Relaxed structures: amorphous Nb58Ti27Ga15 oxide

A learned potential made each cell by melting and quenching, and DFT then relaxed it at 0 K.

A cell of the glass, with its volume free (Ga4Nb18O69Ti9), relaxed in r2SCAN+rVV10:
100
Lattice="11.0679 0 0 0 11.0679 0 0 0 11.0679" pbc="T T T"
O 7.149 6.084 0.094
O 5.472 3.876 0.223
O 10.269 6.408 0.157
O 2.335 10.832 0.337
Nb 8.836 2.126 0.36
Ga 0.766 3.831 0.609
O 1.476 2.097 0.77
O 9.979 3.845 0.827
O 8.352 0.4 0.933
O 4.526 6.378 0.893
Ti 8.688 6.412 1.009
O 5.356 1.288 1.063
Nb 5.038 8.154 1.087
O 11.061 10.786 1.135
Nb 3.345 1.56 1.159
O 0.796 8.388 1.231
O 6.445 9.708 1.41
O 7.719 3.291 1.509
O 3.491 8.952 1.513
O 1.723 4.952 1.625
O 8.665 8.098 1.625
Nb 1.709 9.791 1.97
Nb 5.844 3.071 2.052
O 3.835 3.031 2.189
O 9.883 1.961 2.321
Ga 10.233 0.251 2.747
O 3.06 0.371 2.67
O 8.877 5.668 2.713
O 6.057 7.565 2.672
Ti 9.504 3.752 2.801
Nb 7.59 9.059 2.973
O 6.061 4.453 3.347
O 8.83 10.339 3.312
O 6.434 1.827 3.368
Ti 2.065 5.215 3.361
O 10.887 4.594 3.532
O 3.621 6.023 3.507
O 0.761 10.782 3.479
Ga 5.392 6.16 3.69
O 2.411 9.08 3.826
Nb 10.126 6.476 4.169
O 1.082 6.61 4.18
O 8.296 7.622 4.267
O 8.568 3.199 4.371
Ti 2.671 11.019 4.5
O 2.178 3.967 4.727
O 10.657 8.269 4.711
O 6.664 9.504 4.66
Nb 6.899 2.7 5.008
O 4.397 10.888 5.005
O 4.855 2.809 5.161
Nb 1.433 8.329 5.339
O 2.21 1.468 5.438
O 5.912 6.719 5.363
O 9.719 5.711 5.734
Ti 7.429 8.07 5.905
O 6.989 1.123 6.004
Nb 3.29 3.146 5.96
O 1.78 10.221 6.043
Ti 5.842 10.712 6.024
O 6.96 4.231 6.319
O 2.701 7.44 6.356
O 4.009 4.846 6.718
O 8.791 9.076 6.656
Ga 8.479 5.12 7.008
O 6.217 9.129 7.037
Ti 1.182 0.761 7.056
Nb 5.589 5.756 7.059
O 0.871 2.662 7.214
O 7.566 6.705 7.206
O 0.431 8.349 7.165
O 10.674 0.07 7.41
O 1.388 5.623 7.633
O 3.57 2.251 7.66
O 4.88 10.995 7.676
O 4.874 7.28 7.868
Nb 10.133 9.246 7.923
Nb 0.388 4.189 8.196
O 9.588 4.38 8.209
Nb 2.753 6.977 8.342
O 6.179 5.033 8.745
O 3.301 8.896 8.699
Nb 5.165 9.234 8.717
O 1.877 0.542 8.812
Ti 3.731 0.987 8.942
O 9.676 8.009 9.247
O 3.668 5.821 9.471
O 7.118 10.101 9.545
O 1.409 7.34 9.67
O 0.056 9.865 9.778
O 0.993 3.998 9.868
O 4.805 10.756 10.109
O 10.342 1.652 10.266
O 7.37 1.817 10.255
O 3.635 2.042 10.349
O 5.509 8.119 10.29
Nb 5.453 5.472 10.469
Nb 0.669 0.395 10.552
Ti 0.005 7.901 10.565
Nb 6.658 0.097 10.935

A cell of the glass, with its volume free (Ga5Nb19O71Ti8), relaxed in r2SCAN+rVV10:
103
Lattice="11.2742 0 0 0 11.2742 0 0 0 11.2742" pbc="T T T"
O 8.012 3.393 0.072
O 2.375 8.075 0.096
O 9.726 5.005 0.218
Ga 4.247 8.539 0.223
O 6.124 8.781 0.822
Nb 10.086 8.996 0.826
Nb 11.25 6.068 0.973
O 9.606 1.707 1.149
O 7.28 6.251 1.273
Nb 9.268 3.517 1.531
O 9.2 10.468 1.644
O 0.6 9.355 1.745
O 10.077 7.359 1.791
O 3.787 8.934 1.982
O 1.394 6.605 2.064
Ti 2.03 8.323 2.085
O 10.918 4.638 2.261
O 5.024 4.674 2.429
O 5.37 11.264 2.489
Ti 5.773 9.301 2.624
O 8.026 3.837 2.872
Nb 6.597 5.833 2.991
O 2.108 3.994 3.298
O 5.699 7.445 3.258
O 7.419 9.579 3.273
O 10.396 2.606 3.427
Ti 8.806 10.768 3.549
O 2.658 0.103 3.719
O 8.067 1.094 3.66
O 10.75 10.941 3.741
Nb 3.928 4.247 3.863
O 3.484 6.394 3.851
Nb 4.521 0.435 4.017
O 8.031 6.293 4.034
O 2.054 8.751 4.005
O 4.343 2.378 4.056
Nb 0.38 3.931 4.113
O 4.627 9.598 4.29
Nb 1.092 10.405 4.423
Nb 8.804 2.59 4.663
O 5.674 4.918 4.802
Nb 3.876 7.864 4.821
O 9.82 4.323 5.072
O 0.724 5.537 5.241
O 8.71 10.3 5.437
O 5.836 0.249 5.46
O 0.979 2.738 5.452
Ga 8.833 5.758 5.564
O 7.483 3.256 5.789
O 3.264 4.708 5.769
O 0.034 9.35 5.758
O 1.517 0.119 5.982
O 9.712 1.694 6.001
O 5.284 7.663 6.107
O 9.807 7.151 6.189
O 2.676 7.502 6.304
Ti 6.096 4.334 6.499
Nb 9.668 8.93 6.478
Nb 1.986 5.753 6.573
Ti 6.953 10.639 6.588
O 7.494 5.805 6.838
Nb 0.914 1.595 7.007
O 7.611 8.738 6.964
O 5.067 3.05 7.142
Ti 6.462 7.315 7.418
O 7.857 0.597 7.557
O 5.301 5.618 7.796
O 10.898 0.343 7.876
O 10.926 2.906 7.894
O 2.398 1.801 8.033
Nb 9.159 1.947 8.002
O 1.9 4.46 8.009
O 5.789 10.326 7.993
O 0.582 6.77 8.239
O 9.977 8.893 8.376
Ga 3.976 2.64 8.54
O 8.121 3.417 8.521
O 10.052 5.062 9.027
O 3.257 6.855 9.005
Ga 11.146 10.254 9.042
Ga 10.117 7.03 9.063
O 1.463 9.378 9.058
O 6.076 7.736 9.214
Nb 0.513 4.268 9.337
O 4.936 1.404 9.511
Nb 4.741 5.658 9.615
Nb 1.698 7.63 9.636
O 9.398 1.402 9.746
O 8.399 6.643 9.655
Nb 5.688 11.055 9.716
O 3.919 4.036 9.769
Ti 8.343 4.604 9.996
O 6.564 5.265 10.204
O 0.551 2.968 10.474
O 4.362 10.05 10.458
O 7.297 -0.001 10.738
O 1.129 5.677 10.666
O 11.011 7.695 10.683
O 10.404 10.469 10.708
Nb 7.004 7.309 10.951
O 4.852 6.784 11.211
O 8.465 8.526 11.237
Ti 9.024 0.449 11.255

A cell of the glass, with its volume free (Ga5Nb17O66Ti8), relaxed in r2SCAN+rVV10:
96
Lattice="10.7743 0 0 0 10.7743 0 0 0 10.7743" pbc="T T T"
Nb 5.741 9.367 0.024
O 1.626 10.087 0.156
O 7.446 2.776 0.309
O 6.867 0.069 0.4
O 1.982 4.18 0.369
O 10.766 6.079 0.359
O 5.941 6.428 0.465
O 10.028 0.214 1.017
Nb 1.723 6.093 0.974
O 4.983 1.918 1.263
Ti 0.439 9.298 1.328
O 10.02 3.375 1.438
O 4.356 4.654 1.433
O 8.028 5.089 1.381
Ti 6.77 1.538 1.501
Nb 3.493 2.98 1.472
Ti 0.061 1.815 1.6
Ga 9.422 6.234 1.592
O 1.408 7.819 1.73
O 5.228 9.112 1.792
Nb 6.137 5.423 1.995
O 1.92 1.88 2.132
O 9.389 7.982 2.193
O 8.448 1.668 2.54
O 6.69 3.615 2.747
Ti 8.618 3.641 2.699
O 1.683 5.479 2.847
O 7.001 6.909 2.927
O 0.81 10.078 2.929
O 6.221 0.596 3.212
O 9.753 5.318 3.237
O 3.436 0.176 3.38
O 3.885 3.014 3.406
O 10.75 1.69 3.501
Nb 5.064 10.024 3.558
O 5.122 5.486 3.85
Nb 8.36 8.087 3.854
O 8.737 9.945 3.91
Nb 1.657 0.653 3.981
O 4.094 8.119 4.045
Nb 0.555 5.952 4.308
O 6.512 8.852 4.319
Nb 9.055 0.984 4.401
O 8.877 3.089 4.497
Nb 5.582 7.069 4.82
Nb 4.884 3.545 4.899
O 9.823 7.314 4.927
O 1.756 7.224 5.104
O 7.456 6.965 5.394
O 1.999 10.021 5.385
O 10.588 0.357 5.463
O 1.912 1.91 5.47
O 0.791 4.658 5.527
O 6.609 4.106 5.596
O 4.602 9.953 5.65
Nb 2.982 8.524 5.742
O 5.046 1.901 5.83
O 7.989 1.173 5.947
O 3.666 4.315 5.981
Ti 8.17 3.457 6.233
O 4.606 7.11 6.368
Ga 8.817 6.672 6.656
Ga 2.065 4.344 6.848
O 9.009 4.888 6.755
Ti 4.814 0.485 6.933
Nb 0.707 1.384 6.896
O 10.015 2.361 7.006
O 2.845 8.457 7.626
O 10.051 7.455 7.833
O 3.286 0.602 7.916
Ga 7.868 0.901 7.866
O 6.192 0.175 8.03
O 7.518 2.828 7.978
O 1.653 2.963 7.997
O 2.245 5.752 7.978
O 7.534 7.347 7.988
O 8.97 10.111 8.135
O 0.825 0.252 8.486
O 5.005 5.731 8.626
Nb 3.534 6.912 8.637
Nb 8.948 8.454 8.929
O 8.938 1.392 9.445
Ti 6.412 6.653 9.382
O 5.051 8.139 9.369
O 10.117 3.965 9.487
O 7.598 5.2 9.502
Nb 8.345 3.524 9.599
Nb 2.639 0.497 9.743
Ga 1.065 3.388 9.733
Ti 10.232 0.241 9.897
O 3.173 2.126 10.349
O 7.413 8.333 10.258
O 10.136 9.022 10.317
O 4.217 10.398 10.3
O 2.859 6.839 10.411
O 0.688 1.698 10.469

A cell of the glass, with its volume free (Ga4Nb18O69Ti9), relaxed in r2SCAN+rVV10:
100
Lattice="11.1394 0 0 0 11.1394 0 0 0 11.1394" pbc="T T T"
O 7.31 1.206 0.23
O 5.373 2.927 0.392
O 7.156 4.7 0.357
O 0.841 2.543 0.641
Nb 2.946 10.479 0.672
O 1.645 5.413 0.984
Ti 5.946 6.06 0.985
O 10.065 5.102 1.124
O 1.27 11.051 1.063
O 3.94 6.8 1.255
Nb 10.76 1.263 1.511
Ga 8.554 4.15 1.503
O 5.015 1.038 1.818
O 9.428 2.527 1.807
O 9.539 10.764 1.823
O 5.05 4.857 2.134
O 7.141 6.823 2.051
Nb 3.061 5.3 2.212
Ti 4.899 2.872 2.316
O 6.633 9.478 2.342
O 3.699 9.92 2.251
O 3.11 3.429 2.502
Ti 5.343 10.66 2.845
Nb 8.33 10.177 3.026
O 8.295 4.937 3.195
O 0.148 0.826 3.405
O 8.698 8.247 3.439
O 7.188 0.467 3.481
O 5.845 2.748 3.766
O 2.792 6.116 3.879
Nb 7.471 6.733 3.898
O 5.568 6.986 4.189
O 2.28 10.213 4.625
O 4.845 10.835 4.562
O 8.704 2.658 4.748
O 9.421 10.269 4.654
Ga 7.074 1.81 4.815
O 11.039 4.284 4.887
Nb 9.177 4.4 4.923
O 9.351 6.537 4.931
Nb 0.507 10.838 4.92
O 0.253 8.785 5.087
O 7.228 5.274 5.34
Nb 4.097 6.42 5.29
Nb 9.627 8.39 5.37
O 4.654 4.704 5.523
O 7.388 8.353 5.552
O 1.872 1 5.949
Nb 3.528 10.891 5.967
O 4.062 8.36 6.093
O 7.296 0.551 6.21
O 6.492 2.83 6.555
Ga 0.473 4.164 6.602
O 10.866 11.1 6.621
Ti 6.148 4.593 6.714
O 4.353 1.32 6.797
O 9.091 4.521 6.883
O 2.926 6.348 6.938
O 5.659 6.606 6.901
Nb 6.098 8.429 6.894
O 2.204 3.74 7.062
O 5.353 10.232 7.059
O 9.611 8.069 7.243
Nb 6.077 0.945 7.509
Ga 0.755 1.234 7.461
O 10.757 2.734 7.478
O 0.353 5.748 7.537
O 2.768 10.006 7.495
Nb 2.944 8.146 7.839
O 4.738 4.505 8.119
O 1.099 8.299 8.218
Ti 10.853 7.2 8.282
Nb 9.026 3.363 8.394
Nb 2.835 4.748 8.458
O 7.09 8.514 8.464
O 8.357 1.628 8.66
O 7.201 4.268 8.682
O 4.496 8.343 8.941
O 1.445 1.309 9.121
O 5.585 2.118 9.195
O 6.508 11.069 9.221
O 2.713 6.552 9.416
O 1.281 4.113 9.621
O 3.527 3.554 9.9
Nb 5.686 3.964 9.898
O 9.813 3.982 9.903
O 10.78 6.684 10.087
Ti 8.442 0.467 10.232
Nb 6.487 9.258 10.15
Ti 2.066 2.347 10.378
O 5.003 5.646 10.41
Ti 3.866 7.394 10.605
O 8.151 9.731 10.71
O 10.058 0.851 10.823
Ti 5.495 1.074 10.843
O 3.42 1.066 10.911
Nb 0.122 5.106 10.911
O 2.749 8.849 10.876
O 5.843 7.767 11.096
O 5.115 10.344 11.098

A cell of the glass, with its volume free (Ga5Nb19O71Ti8), relaxed in r2SCAN+rVV10:
103
Lattice="10.9706 0 0 0 10.9706 0 0 0 10.9706" pbc="T T T"
Nb 7.485 2.943 0.209
O 8.037 7.29 0.245
O 9.714 2.733 0.254
O 5.491 3.034 0.361
O 0.045 8.187 0.576
O 2.951 2.976 0.652
Nb 6.338 8.513 0.711
Nb 3.37 9.794 0.802
Ga 10.876 4.013 1.002
Nb 4.149 4.355 1.174
O 7.449 4.695 1.163
O 10.288 10.624 1.294
Nb 8.619 0.348 1.438
O 9.992 5.567 1.434
O 7.456 9.852 1.489
O 4.216 0.651 1.68
O 2.542 5.497 1.724
Nb 8.316 6.172 1.859
O 1.892 9.934 1.872
O 4.716 8.926 1.982
O 7.99 2.176 2.161
O 6.464 7.234 2.243
Ti 0.201 9.055 2.151
O 0.642 3.428 2.567
O 9.344 8.222 2.697
O 4.755 4.51 2.826
O 1.155 7.71 3.012
O 8.71 0.145 3.418
Nb 2.174 6.22 3.389
Nb 4.307 0.571 3.577
O 8.415 5.793 3.737
Ga 5.299 8.043 3.713
Ga 7.67 1.624 3.896
O 3.739 6.997 3.889
O 4.244 2.316 3.997
O 7.005 9.058 4.037
O 10.848 9.888 4.029
O 6.19 0.562 4.061
O 0.227 5.571 4.107
O 2.463 0.37 4.18
O 10.741 1.651 4.224
Nb 8.832 9.239 4.206
Nb 0.569 3.492 4.424
O 2.388 4.512 4.555
O 4.621 9.758 4.638
Ga 4.157 3.931 4.886
Nb 0.785 0.263 4.976
Nb 9.623 5.981 5.172
O 7.817 2.656 5.336
O 9.307 7.825 5.433
O 10.046 3.959 5.533
O 5.47 5.037 5.487
O 5.936 7.701 5.625
O 1.443 2.334 5.808
Nb 6.194 10.06 5.812
O 8.137 10.324 5.915
O 1.853 9.427 5.974
O 8.122 5.351 6.369
O 5.531 0.792 6.489
O 3.865 3.063 6.619
Ti 6.194 6.21 6.563
O 0.04 6.276 6.702
O 0.05 0.037 6.769
Nb 8.285 3.438 6.917
O 2.878 0.665 7.504
O 9.369 1.988 7.51
Ti 2.179 2.433 7.457
O 6.478 3.278 7.513
Ti 5.089 2.123 7.629
O 5.87 9.464 7.602
Nb 2.184 9.892 7.647
O 4.76 6.26 7.841
O 1.877 4.352 7.941
Nb 9.382 10.9 7.885
O 9.933 4.218 8.234
O 9.213 9.023 8.159
O 7.584 0.343 8.296
Nb 0.346 5.497 8.285
O 7.389 6.757 8.275
O 3.457 8.672 8.291
O 0.871 2.166 8.78
O 0.831 9.409 8.956
O 3.525 2.665 9.134
O 1.875 6.61 9.104
Ti 6.251 10.426 9.109
O 5.281 1.1 9.296
Ti 10.176 2.502 9.327
Nb 3.922 7.011 9.262
Nb 8.502 7.68 9.289
O 10.323 6.876 9.396
O 9.929 0.592 9.51
O 7.972 3.318 9.496
Ga 2.434 4.028 9.822
Ti 0.959 7.997 10.045
O 7.384 9.173 9.95
O 0.691 4.335 10.326
O 3.767 5.275 10.35
O 5.34 7.344 10.417
O 2.925 0.212 10.472
Ti 4.06 1.59 10.676
O 5.2 9.904 10.736
O 2.747 8.259 10.807
O 7.538 1.031 10.943

A cell of the glass, with its volume free (Ga5Nb17O66Ti8), relaxed in r2SCAN+rVV10:
96
Lattice="10.8028 0 0 0 10.8028 0 0 0 10.8028" pbc="T T T"
O 3.468 4.903 0.096
Nb 3.981 9.533 0.215
O 2.652 0.357 0.469
O 7.676 9.87 0.654
O 10.681 4.1 0.963
Nb 1.083 8.113 0.957
O 1.315 6.185 1.091
O 7.908 7.225 1.106
O 4.248 7.968 1.093
Ti 9.894 2.407 1.348
Nb 6.041 6.948 1.337
Ti 9.033 8.663 1.42
O 10.737 9.788 1.41
O 4.938 10.644 1.494
Nb 3.637 1.609 1.658
O 8.242 2.81 1.912
O 2.375 3.039 1.861
O 5.871 5.473 2.204
Ti 10.431 5.549 2.223
O 10.321 7.43 2.185
O 2.048 9.027 2.305
Ga 6.699 10.139 2.285
O 5.072 2.533 2.35
O 0.004 1.329 2.562
O 6.108 8.393 2.847
Ti 6.805 2.558 3.029
O 8.515 9.452 2.953
Nb 0.883 10.505 3.029
O 8.891 5.32 3.184
O 2.742 0.625 3.326
O 6.901 0.847 3.263
Ga 2.168 3.942 3.457
O 0.598 4.888 3.551
O 3.293 5.402 3.589
O 10.76 9.391 4.208
O 6.772 3.315 4.708
O 8.174 7.473 4.753
O 4.266 7.883 4.835
Nb 6.275 7.984 4.795
O 2.469 2.877 4.938
Ti 9.315 5.089 4.93
O 0.882 0.753 5.045
O 9.777 3.29 4.998
Nb 8.955 9.234 5.003
O 5.916 5.99 5.105
Nb 3.953 6.071 5.134
O 7.02 9.677 5.084
O 8.971 0.451 5.304
Ti 2.849 0.958 5.305
O 4.622 0.998 5.461
O 10.585 6.216 5.703
Nb 10.212 1.671 5.792
O 4.413 4.24 5.967
Ti 6.45 4.303 6.172
O 8.085 5.058 6.266
O 2.65 10.067 6.449
O 2.545 5.918 6.48
Ga 5.791 1.144 6.822
O 6.149 8.069 6.772
O 9.447 8.844 6.785
Nb 2.759 3.703 6.859
O 0.884 4.121 7.067
O 2.437 1.832 7.204
Nb 0.652 6.007 7.321
O 6.54 2.799 7.419
O 10.118 1.746 7.615
O 6.745 10.715 7.785
O 5.571 5.736 7.913
O 0.904 7.992 7.881
Nb 2.396 9.248 8.06
O 9.742 6.304 8.214
O 3.814 7.957 8.182
O 4.615 1.554 8.268
Nb 5.686 7.55 8.442
O 3.573 3.937 8.493
Nb 9.549 8.104 8.617
O 1.317 0.077 8.845
O 7.683 8.125 8.943
Ga 10.445 0.786 9.129
O 9.222 10.17 9.094
O 3.652 10.335 9.129
Nb 2.906 1.41 9.239
O 1.254 5.484 9.232
Ti 5.952 2.389 9.362
Nb 7.325 10.249 9.501
Ga 4.804 4.998 9.587
O 1.661 2.691 9.948
O 5.631 9.187 9.923
O 7.056 1.194 10.136
O 6.214 3.933 10.066
O 5.632 6.568 10.256
O 2.2 8.632 10.327
O 10.27 8.095 10.411
O 9.886 1.587 10.63
O 4.277 2.069 10.586
Nb 1.705 4.535 10.699
